Relaxed surfaces of SrPdO3 (Pnma)

Miller indices refer to the conventional cell with roughly a = 5.6 Å, b = 7.9 Å, c = 5.6 Å. A slab's termination, or an adsorbate's site, needn't be the most stable one. Unless it was free, the lattice is the bulk crystal's, which may come from another functional.

A (101) slab (36 O, 12 Pd and 12 Sr atoms), relaxed in r2SCAN+rVV10 with the first 20 atoms held:
60
Lattice="7.8845 0 0 0 7.877 0 0 0 25.8045" pbc="T T F"
O 4.251 0.015 11.639
O 7.576 0.015 11.639
O 1.971 1.708 11.655
O 5.913 5.588 11.714
Pd 0 1.986 11.992
Pd 3.942 1.986 11.992
Pd 0 5.925 11.992
Pd 3.942 5.925 11.992
O 5.913 2.265 12.329
O 0.308 3.958 12.345
O 3.634 3.958 12.345
O 1.971 6.262 12.27
Sr 5.913 0.162 13.756
Sr 5.913 4.164 13.819
O 0.308 1.636 13.959
O 3.634 1.636 13.959
O 4.251 6.282 13.963
O 7.576 6.282 13.963
Sr 1.971 3.755 14.103
Sr 1.971 7.756 14.166
O 1.971 5.797 7.616
O 4.26 3.988 7.714
O 7.566 3.988 7.714
O 5.913 1.708 7.777
Pd 3.95 2.037 8.104
Pd 7.877 2.037 8.104
O 1.971 2.39 8.15
Pd 0.058 5.903 8.078
Pd 3.884 5.903 8.078
O 5.913 6.181 8.31
O 0.212 0.048 8.46
O 3.731 0.048 8.46
Sr 5.913 4.135 9.73
Sr 5.913 0.192 9.811
O 4.243 2.407 10.046
O 7.584 2.407 10.046
O 0.342 5.552 10.031
O 3.6 5.552 10.031
Sr 1.971 7.689 10.111
Sr 1.971 3.778 10.177
O 5.913 1.614 15.746
O 4.279 3.964 15.672
O 7.548 3.964 15.672
O 1.971 5.577 15.736
Pd 3.958 2.003 15.96
Pd 7.869 2.003 15.96
Pd 3.944 5.938 15.971
Pd 7.883 5.938 15.971
O 0.298 0.027 16.282
O 3.644 0.027 16.282
O 1.971 2.267 16.271
O 5.913 6.185 16.305
Sr 5.913 4.035 17.635
Sr 5.913 0.197 17.729
Sr 1.971 4.097 17.79
Sr 1.971 0.151 17.912
O 4.099 2.144 17.957
O 7.728 2.144 17.957
O 0.138 5.805 17.965
O 3.804 5.805 17.965
